Relaxed structures: I-42d CuInS2(101) on Pnma YCuS2(100)

3 cells of CuInS2(101) on 4 of YCuS2(100), with [13-1] along [021]; the film is strained by +0.6% and −4.7% in the plane and +2.7% along its normal. The learned potential PET-MAD placed the film on the substrate, for up to three pairs of terminations. DFT then relaxed up to 6 Å on each side of the interface, with the rest of the substrate held and the rest of the film rigid, and the same atoms of each slab alone.

The interface (54 Cu, 30 In, 108 S and 24 Y atoms), relaxed in r2SCAN+rVV10:
216
Lattice="7.8602 6.2292 0 -7.8602 6.2292 0 0 0 57.6" pbc="T T F"
S -4.909 4.713 6.553
S -0.979 4.713 6.553
S 2.951 4.713 6.553
S -0.979 10.943 6.553
Y -6.875 6.043 7.609
Y -2.945 6.043 7.609
Y 0.985 6.043 7.609
Y 4.916 6.043 7.609
Cu -0.97 3.858 8.658
Cu 2.96 3.857 8.658
Cu -0.97 10.087 8.658
Cu 2.96 10.087 8.658
S -0.983 1.51 8.761
S -4.913 7.739 8.761
S -0.983 7.739 8.761
S 2.947 7.739 8.761
Cu 0.983 2.311 9.885
S -2.945 4.642 9.87
S 0.985 4.642 9.87
S 4.915 4.642 9.87
Cu -2.947 8.54 9.885
Cu 0.983 8.54 9.885
Cu 4.913 8.54 9.885
S 0.985 10.871 9.87
Y -4.912 6.207 11.094
Y -0.982 6.207 11.094
Y 2.948 6.207 11.094
Y 6.879 6.207 11.094
S 0.982 1.491 12.026
S -2.948 7.721 12.026
S 0.982 7.721 12.026
S 4.913 7.721 12.026
S -4.913 4.606 13.257
S -0.982 4.606 13.257
S 2.948 4.606 13.257
S -0.982 10.835 13.257
Y -2.948 3.086 14.198
Y 0.983 3.086 14.198
Y -2.948 9.316 14.198
Y 0.983 9.316 14.198
Cu -4.913 5.463 15.373
Cu -0.983 5.463 15.373
Cu 2.948 5.463 15.373
Cu 6.878 5.463 15.373
S -0.983 1.57 15.477
S -4.913 7.799 15.477
S -0.983 7.799 15.477
S 2.948 7.799 15.477
S -2.948 4.659 16.505
S 0.982 4.659 16.505
S 4.913 4.659 16.505
S 0.983 10.888 16.505
Cu -6.878 6.995 16.609
Cu -2.948 6.995 16.609
Cu 0.982 6.995 16.609
Cu 4.913 6.995 16.609
Y -0.983 3.143 17.785
Y 2.948 3.143 17.785
Y -0.982 9.372 17.785
Y 2.948 9.372 17.785
S 0.982 1.623 18.725
S -2.948 7.852 18.725
S 0.983 7.852 18.725
S 4.913 7.852 18.725
S -4.913 4.738 19.956
S -0.982 4.738 19.956
S 2.948 4.738 19.956
S -0.982 10.967 19.956
Y -6.886 6.239 20.869
Y -2.938 6.244 20.886
Y 0.988 6.269 20.913
Y 4.908 6.257 20.911
S -4.907 7.816 22.017
S -0.999 1.55 22.127
Cu -1.013 3.903 22.083
Cu 2.978 3.96 22.102
Cu -0.989 10.125 22.084
Cu 2.945 10.115 22.073
S -0.974 7.785 22.165
S 2.949 7.787 22.261
Cu 0.999 2.451 22.971
Cu -2.988 8.614 23.146
S -2.998 4.702 23.219
S 1.01 4.785 23.223
S 0.994 10.892 23.179
Cu -2.91 2.352 23.286
S 4.952 4.736 23.257
Cu 0.928 8.527 23.39
Y -5.013 6.397 24.341
Y -1.079 6.205 24.495
Y 7.027 6.285 24.505
Y 3.04 6.277 24.598
S 1.021 1.845 25.13
S -3.045 7.794 25.259
S 5.147 7.831 25.485
S 0.933 7.639 25.558
Cu -0.774 2.706 26.256
S 0.745 11.315 26.68
S -1.441 4.842 26.793
Cu 1.691 9.324 26.807
Cu -3.152 9.362 26.823
S 3.393 4.857 26.864
Cu -0.296 6.743 27.432
Cu 4.504 6.751 27.507
Cu -6.131 6.635 27.964
S 3.363 8.687 28.133
S 0.618 2.332 28.219
S -1.605 8.569 28.199
In -2.984 4.375 28.664
In 2.021 4.28 28.823
In -0.436 10.676 28.802
S -4.524 6.185 29.416
S 5.762 6.199 29.381
S 0.657 6.23 29.471
In -3.097 8.098 30.11
In -0.652 1.8 30.24
In 2.088 8.123 30.172
S -1.881 3.838 30.848
S 3.388 3.774 30.845
S 0.79 10.095 30.891
Cu -5.676 5.623 31.332
Cu -0.494 5.58 31.357
Cu 4.726 5.563 31.353
S 0.969 1.229 32
S -1.651 7.458 32
S 3.589 7.458 32
Cu -3.116 3.103 32.627
Cu 2.124 3.103 32.627
Cu -0.496 9.332 32.627
S -4.448 4.887 33.131
S 0.792 4.887 33.131
S 6.032 4.887 33.131
In -0.499 0.602 33.89
In -3.119 6.831 33.89
In 2.121 6.831 33.89
S -1.999 2.457 34.529
S -4.619 8.686 34.529
S 0.621 8.686 34.529
In -0.496 4.311 35.17
In 4.744 4.311 35.17
In 2.124 10.541 35.17
S -7.066 6.253 35.926
S -1.826 6.253 35.926
S 3.414 6.253 35.926
Cu 2.128 1.813 36.432
Cu -0.492 8.043 36.432
Cu 4.748 8.043 36.432
S -4.271 3.682 37.06
S 0.969 3.682 37.06
S -1.651 9.911 37.06
Cu -3.116 5.555 37.687
Cu 2.124 5.555 37.687
Cu -0.496 11.784 37.687
S -4.448 7.34 38.19
S 0.792 7.34 38.19
S 6.032 7.34 38.19
In -0.499 3.055 38.95
In -3.119 9.284 38.95
In 2.121 9.284 38.95
S -1.999 4.91 39.589
S 3.241 4.91 39.589
S 0.621 11.139 39.589
In -5.736 6.764 40.23
In -0.496 6.764 40.23
In 4.744 6.764 40.23
S 0.794 2.477 40.986
S -1.826 8.706 40.986
S 3.414 8.706 40.986
Cu -3.112 4.266 41.491
Cu 2.128 4.266 41.491
Cu -0.492 10.495 41.491
S -4.271 6.135 42.12
S 0.969 6.135 42.12
S 6.209 6.135 42.12
Cu -0.496 1.779 42.746
Cu -3.116 8.008 42.746
Cu 2.124 8.008 42.746
S -1.828 3.564 43.25
S 3.412 3.564 43.25
S 0.792 9.793 43.25
In -5.74 5.508 44.009
In -0.499 5.508 44.009
In 4.741 5.508 44.009
S 0.621 1.134 44.648
S -1.999 7.363 44.648
S 3.241 7.363 44.648
In -3.116 2.988 45.289
In 2.124 2.988 45.289
In -0.496 9.217 45.289
S -4.434 4.936 46.033
S 0.807 4.936 46.033
S 6.047 4.936 46.033
Cu -0.529 0.533 46.554
Cu -3.149 6.762 46.554
Cu 2.091 6.762 46.554
S -1.672 2.398 47.197
S -4.292 8.627 47.197
S 0.948 8.627 47.197
Cu -0.373 4.206 47.857
Cu 4.867 4.206 47.857
Cu 2.247 10.435 47.857
S -6.956 6.058 48.199
S -1.716 6.058 48.199
S 3.524 6.058 48.199
In 2.092 1.842 49.147
In -0.528 8.071 49.147
In 4.712 8.071 49.147
In -3.498 5.628 49.78
In 1.742 5.628 49.78
In 6.982 5.628 49.78
S 0.518 3.567 49.856
S -2.103 9.796 49.856
S 3.138 9.796 49.856
S -4.447 7.374 51.065
S 0.793 7.374 51.065
S 6.034 7.374 51.065

The strained slab of I-42d CuInS2(101) alone (30 Cu, 30 In and 60 S atoms), relaxed in r2SCAN+rVV10:
120
Lattice="7.8602 6.2292 0 -7.8602 6.2292 0 0 0 38.4" pbc="T T F"
S -1.97 5.076 6.953
S 3.27 5.077 6.953
S 0.65 11.306 6.953
Cu -0.539 3.641 7.581
Cu -3.16 9.871 7.581
Cu 2.08 9.871 7.581
Cu -6.053 6.385 8.284
Cu -0.814 6.387 8.284
Cu 4.426 6.387 8.284
S 0.893 2.318 8.471
S -1.728 8.549 8.471
S 3.513 8.549 8.471
In -3.008 4.384 9.075
In 2.232 4.384 9.075
In -0.388 10.613 9.074
S -4.566 6.168 9.901
S 0.674 6.168 9.901
S 5.914 6.168 9.901
In -0.501 1.867 10.501
In -3.121 8.097 10.501
In 2.119 8.097 10.501
S -1.852 3.794 11.227
S 3.388 3.794 11.227
S 0.768 10.023 11.227
Cu -5.752 5.556 11.767
Cu -0.511 5.556 11.767
Cu 4.729 5.556 11.767
S 0.975 1.223 12.376
S -1.645 7.452 12.376
S 3.595 7.452 12.376
Cu -3.11 3.097 13.002
Cu 2.13 3.097 13.002
Cu -0.49 9.326 13.002
S -4.442 4.881 13.506
S 0.798 4.881 13.506
S 6.038 4.881 13.506
In -0.494 0.596 14.266
In -3.114 6.825 14.266
In 2.127 6.825 14.266
S -1.993 2.451 14.904
S -4.613 8.681 14.904
S 0.627 8.681 14.904
In -0.49 4.306 15.546
In 4.75 4.306 15.546
In 2.13 10.535 15.546
S -7.06 6.247 16.301
S -1.82 6.247 16.301
S 3.42 6.247 16.301
Cu 2.134 1.808 16.807
Cu -0.486 8.037 16.807
Cu 4.754 8.037 16.807
S -4.265 3.676 17.435
S 0.975 3.676 17.435
S -1.645 9.905 17.435
Cu -3.11 5.55 18.062
Cu 2.13 5.55 18.062
Cu -0.49 11.779 18.062
S -4.442 7.334 18.566
S 0.798 7.334 18.566
S 6.038 7.334 18.566
In -0.493 3.049 19.325
In -3.114 9.278 19.325
In 2.127 9.278 19.325
S -1.993 4.904 19.964
S 3.247 4.904 19.964
S 0.627 11.133 19.964
In -5.73 6.759 20.605
In -0.49 6.759 20.605
In 4.75 6.759 20.605
S 0.8 2.471 21.361
S -1.82 8.7 21.361
S 3.42 8.7 21.361
Cu -3.106 4.261 21.867
Cu 2.134 4.261 21.867
Cu -0.486 10.49 21.867
S -4.265 6.129 22.495
S 0.975 6.129 22.495
S 6.215 6.129 22.495
Cu -0.49 1.773 23.122
Cu -3.11 8.002 23.122
Cu 2.13 8.002 23.122
S -1.822 3.558 23.625
S 3.418 3.558 23.625
S 0.798 9.787 23.625
In -5.734 5.502 24.385
In -0.493 5.502 24.385
In 4.747 5.502 24.385
S 0.627 1.128 25.024
S -1.993 7.357 25.024
S 3.247 7.357 25.024
In -3.11 2.982 25.665
In 2.13 2.982 25.665
In -0.49 9.211 25.665
S -4.428 4.93 26.408
S 0.812 4.93 26.408
S 6.053 4.93 26.408
Cu -0.523 0.527 26.93
Cu -3.143 6.756 26.93
Cu 2.097 6.756 26.93
S -1.666 2.392 27.573
S -4.286 8.621 27.573
S 0.954 8.621 27.573
Cu -0.367 4.201 28.233
Cu 4.873 4.201 28.233
Cu 2.253 10.43 28.233
S -6.95 6.052 28.575
S -1.71 6.052 28.575
S 3.53 6.052 28.575
In 2.098 1.836 29.522
In -0.522 8.066 29.522
In 4.718 8.066 29.522
S 0.523 3.561 30.232
In -3.492 5.623 30.155
In 1.748 5.623 30.155
In 6.988 5.623 30.155
S -2.097 9.79 30.232
S 3.143 9.79 30.232
S -4.441 7.368 31.44
S 0.799 7.368 31.44
S 6.04 7.368 31.44

The interface (54 Cu, 30 In, 108 S and 24 Y atoms), relaxed in r2SCAN+rVV10:
216
Lattice="7.8602 6.2292 0 -7.8602 6.2292 0 0 0 57.6" pbc="T T F"
S -4.909 4.713 6.539
S -0.979 4.713 6.539
S 2.951 4.713 6.539
S -0.979 10.943 6.539
Y -6.875 6.043 7.595
Y -2.945 6.043 7.595
Y 0.985 6.043 7.595
Y 4.916 6.043 7.595
Cu -0.97 3.858 8.644
Cu 2.96 3.857 8.644
Cu -0.97 10.087 8.644
Cu 2.96 10.087 8.644
S -0.983 1.51 8.747
S -4.913 7.739 8.747
S -0.983 7.739 8.747
S 2.947 7.739 8.747
Cu 0.983 2.311 9.871
S -2.945 4.642 9.856
S 0.985 4.642 9.856
S 4.915 4.642 9.856
Cu -2.947 8.54 9.871
Cu 0.983 8.54 9.871
Cu 4.913 8.54 9.871
S 0.985 10.871 9.856
Y -4.912 6.207 11.08
Y -0.982 6.207 11.08
Y 2.948 6.207 11.08
Y 6.879 6.207 11.08
S 0.982 1.491 12.012
S -2.948 7.721 12.012
S 0.982 7.721 12.012
S 4.913 7.721 12.012
S -4.913 4.606 13.243
S -0.982 4.606 13.243
S 2.948 4.606 13.243
S -0.982 10.835 13.243
Y -2.948 3.086 14.184
Y 0.983 3.086 14.184
Y -2.948 9.316 14.184
Y 0.983 9.316 14.184
Cu -4.913 5.463 15.359
Cu -0.983 5.463 15.359
Cu 2.948 5.463 15.359
Cu 6.878 5.463 15.359
S -0.983 1.57 15.463
S -4.913 7.799 15.463
S -0.983 7.799 15.463
S 2.948 7.799 15.463
S -2.948 4.659 16.491
S 0.982 4.659 16.491
S 4.913 4.659 16.491
S 0.983 10.888 16.491
Cu -6.878 6.995 16.595
Cu -2.948 6.995 16.595
Cu 0.982 6.995 16.595
Cu 4.913 6.995 16.595
Y -0.983 3.143 17.77
Y 2.948 3.143 17.77
Y -0.982 9.372 17.77
Y 2.948 9.372 17.77
S 0.982 1.623 18.711
S -2.948 7.852 18.711
S 0.983 7.852 18.711
S 4.913 7.852 18.711
S -4.913 4.738 19.942
S -0.982 4.738 19.942
S 2.948 4.738 19.942
S -0.982 10.967 19.942
Y -6.876 6.264 20.847
Y -2.942 6.259 20.873
Y 0.986 6.259 20.902
Y 4.903 6.263 20.885
S -0.961 1.557 22.044
Cu 2.932 10.016 22.002
Cu -1.067 10.066 22.04
Cu -0.922 3.914 22.065
Cu 2.903 3.926 22.079
S -4.903 7.786 22.055
S -1.041 7.748 22.307
S 2.952 7.708 22.28
Cu -2.906 2.465 23.028
Cu 0.996 2.439 23.103
Cu 0.956 8.59 23.134
S 1.008 10.893 23.129
S -2.847 4.766 23.215
S 0.96 4.807 23.238
S 4.849 4.75 23.225
Cu -3.06 8.65 23.24
Y 6.971 6.149 24.375
Y -4.906 6.163 24.358
Y -1.077 6.356 24.725
Y 2.957 6.167 24.84
S 1.016 1.501 25.145
S 5.096 7.815 25.129
S 1.039 7.939 25.333
S -3.203 7.958 25.402
S 1.52 4.515 26.564
S -4.11 4.589 26.6
S -1.219 10.803 26.617
In 2.724 2.367 27.112
In -2.84 2.615 27.378
In 0.015 8.834 27.422
S -1.336 6.779 27.828
S 3.634 6.878 27.962
S -6.664 6.996 28.223
In 0.22 5.037 28.604
In 5.241 5.118 28.585
In -5.242 5.136 28.716
S -1.28 3.126 29.244
S -3.827 9.283 29.216
S 1.362 9.322 29.417
Cu -2.517 7.49 29.736
Cu 2.643 7.497 29.926
Cu -0.022 1.372 30.009
S -3.652 5.649 30.528
S 6.742 5.654 30.486
S 1.58 5.577 30.565
Cu 2.811 3.684 31.037
Cu -2.509 3.741 31.081
Cu 0.019 10 31.142
S -1.283 8.176 31.592
S 3.992 8.21 31.622
S 1.384 2.002 31.661
In -5.182 6.246 32.38
In 0.059 6.246 32.38
In 5.299 6.246 32.38
S -1.441 4.391 33.019
S 3.799 4.391 33.019
S 1.179 10.62 33.019
In 0.062 2.536 33.66
In -2.558 8.765 33.66
In 2.682 8.765 33.66
S -3.888 6.824 34.416
S 1.352 6.824 34.416
S 6.592 6.824 34.416
Cu -2.554 5.034 34.922
Cu 2.686 5.034 34.922
Cu 0.066 11.263 34.922
S -3.713 3.166 35.55
S 1.527 3.166 35.55
S -1.093 9.395 35.55
Cu -5.178 7.521 36.177
Cu 0.062 7.521 36.177
Cu 5.302 7.521 36.177
S -6.51 5.737 36.68
S -1.27 5.737 36.68
S 3.97 5.737 36.68
In 0.059 3.793 37.44
In -2.562 10.022 37.44
In 2.679 10.022 37.44
S -1.441 1.938 38.079
S -4.061 8.167 38.079
S 1.179 8.167 38.079
In 0.062 0.083 38.72
In -2.558 6.312 38.72
In 2.682 6.312 38.72
S -3.888 4.371 39.476
S 1.352 4.371 39.476
S -1.268 10.6 39.476
Cu -2.554 2.581 39.982
Cu 2.686 2.581 39.982
Cu 0.066 8.811 39.982
S -6.333 6.942 40.61
S -1.093 6.942 40.61
S 4.147 6.942 40.61
Cu -5.178 5.069 41.236
Cu 0.062 5.069 41.236
Cu 5.302 5.069 41.236
S -1.27 3.284 41.74
S 3.97 3.284 41.74
S 1.35 9.513 41.74
In 0.059 1.34 42.499
In -2.561 7.569 42.499
In 2.679 7.569 42.499
S -4.061 5.714 43.138
S 1.179 5.714 43.138
S 6.42 5.714 43.138
In -2.558 3.86 43.78
In 2.682 3.86 43.78
In 0.062 10.089 43.78
S 1.352 1.918 44.535
S -1.268 8.147 44.535
S 3.972 8.147 44.535
Cu -5.174 6.358 45.041
Cu 0.066 6.358 45.041
Cu 5.306 6.358 45.041
S -1.093 4.489 45.669
S 4.147 4.489 45.669
S 1.527 10.718 45.669
Cu 0.036 2.596 46.272
Cu -2.584 8.825 46.272
Cu 2.656 8.825 46.272
S -3.92 7.062 46.821
S 1.32 7.062 46.821
S 6.561 7.062 46.821
In -2.57 5.136 47.544
In 2.67 5.136 47.544
In 0.05 11.365 47.544
S -4.018 3.216 48.131
S 1.222 3.216 48.131
S -1.398 9.445 48.131
In -5.092 7.657 48.968
In 0.148 7.657 48.968
In 5.388 7.657 48.968
S -6.402 5.577 49.556
S -1.162 5.577 49.556
S 4.079 5.577 49.556
Cu -0.265 3.42 49.762
Cu -2.885 9.649 49.762
Cu 2.355 9.649 49.762
Cu 0.008 0.66 50.428
Cu -2.612 6.889 50.428
Cu 2.628 6.889 50.428
S -1.418 2.092 51.081
S -4.038 8.321 51.081
S 1.202 8.321 51.081

The strained slab of I-42d CuInS2(101) alone (30 Cu, 30 In and 60 S atoms), relaxed in r2SCAN+rVV10:
120
Lattice="7.8602 6.2292 0 -7.8602 6.2292 0 0 0 38.4" pbc="T T F"
S -3.897 4.416 6.959
S 1.344 4.415 6.959
S -1.277 10.645 6.96
In -2.94 2.671 8.241
In 2.301 2.671 8.241
S -6.785 6.838 8.173
S -1.545 6.838 8.172
S 3.696 6.838 8.173
In -0.319 8.901 8.241
In -5.212 5.113 8.88
In 0.028 5.113 8.88
In 5.269 5.113 8.88
S -1.156 3.093 9.823
S -3.776 9.322 9.822
S 1.464 9.323 9.823
Cu 0.184 1.233 10.175
Cu -2.436 7.463 10.174
Cu 2.804 7.463 10.175
S -3.736 5.658 10.835
S 1.504 5.658 10.836
S 6.745 5.658 10.836
Cu -2.592 3.789 11.471
Cu 2.649 3.789 11.471
Cu 0.028 10.018 11.471
S 1.362 1.969 11.995
S -1.259 8.198 11.995
S 3.982 8.198 11.995
In -5.183 6.249 12.741
In 0.057 6.249 12.741
In 5.297 6.249 12.741
S -1.442 4.394 13.38
S 3.798 4.394 13.38
S 1.178 10.623 13.38
In 0.06 2.539 14.021
In -2.56 8.769 14.021
In 2.68 8.769 14.021
S -3.89 6.827 14.777
S 1.35 6.827 14.777
S 6.59 6.827 14.777
Cu -2.556 5.038 15.283
Cu 2.684 5.038 15.283
Cu 0.064 11.267 15.283
S -3.715 3.169 15.911
S 1.525 3.169 15.911
S -1.095 9.398 15.911
Cu -5.18 7.525 16.538
Cu 0.06 7.525 16.538
Cu 5.3 7.525 16.538
S -6.512 5.74 17.041
S -1.271 5.74 17.041
S 3.969 5.74 17.041
In 0.057 3.796 17.801
In -2.563 10.025 17.801
In 2.677 10.025 17.801
S -1.442 1.941 18.439
S -4.062 8.17 18.439
S 1.178 8.17 18.439
In 0.06 0.087 19.081
In -2.56 6.316 19.081
In 2.681 6.316 19.081
S -3.89 4.374 19.837
S 1.35 4.374 19.837
S -1.27 10.603 19.837
Cu -2.556 2.585 20.342
Cu 2.684 2.585 20.342
Cu 0.064 8.814 20.342
S -6.335 6.946 20.971
S -1.095 6.946 20.971
S 4.145 6.946 20.971
Cu -5.18 5.072 21.597
Cu 0.06 5.072 21.597
Cu 5.3 5.072 21.597
S -1.271 3.287 22.101
S 3.969 3.287 22.101
S 1.349 9.516 22.101
In 0.057 1.343 22.86
In -2.563 7.573 22.86
In 2.677 7.573 22.86
S -4.062 5.717 23.499
S 1.178 5.717 23.499
S 6.418 5.717 23.499
In -2.56 3.863 24.14
In 2.68 3.863 24.14
In 0.06 10.092 24.14
S 1.35 1.921 24.896
S -1.27 8.15 24.896
S 3.97 8.15 24.896
Cu -5.176 6.361 25.402
Cu 0.064 6.361 25.402
Cu 5.304 6.361 25.402
S -1.095 4.493 26.03
S 4.145 4.493 26.03
S 1.525 10.722 26.03
Cu 0.034 2.6 26.633
Cu -2.586 8.829 26.633
Cu 2.655 8.829 26.633
S -3.921 7.065 27.181
S 1.319 7.065 27.181
S 6.559 7.065 27.181
In -2.572 5.139 27.904
In 2.668 5.139 27.904
In 0.048 11.368 27.904
S -4.02 3.22 28.492
S 1.22 3.22 28.492
S -1.4 9.449 28.492
In -5.094 7.661 29.329
In 0.147 7.661 29.329
In 5.387 7.661 29.329
S -6.403 5.58 29.917
S -1.163 5.58 29.917
S 4.077 5.58 29.917
Cu -0.267 3.423 30.123
Cu -2.887 9.652 30.123
Cu 2.353 9.652 30.123
Cu 0.007 0.663 30.788
Cu -2.613 6.892 30.788
Cu 2.627 6.892 30.788
S -1.419 2.095 31.441
S -4.039 8.324 31.441
S 1.201 8.324 31.441
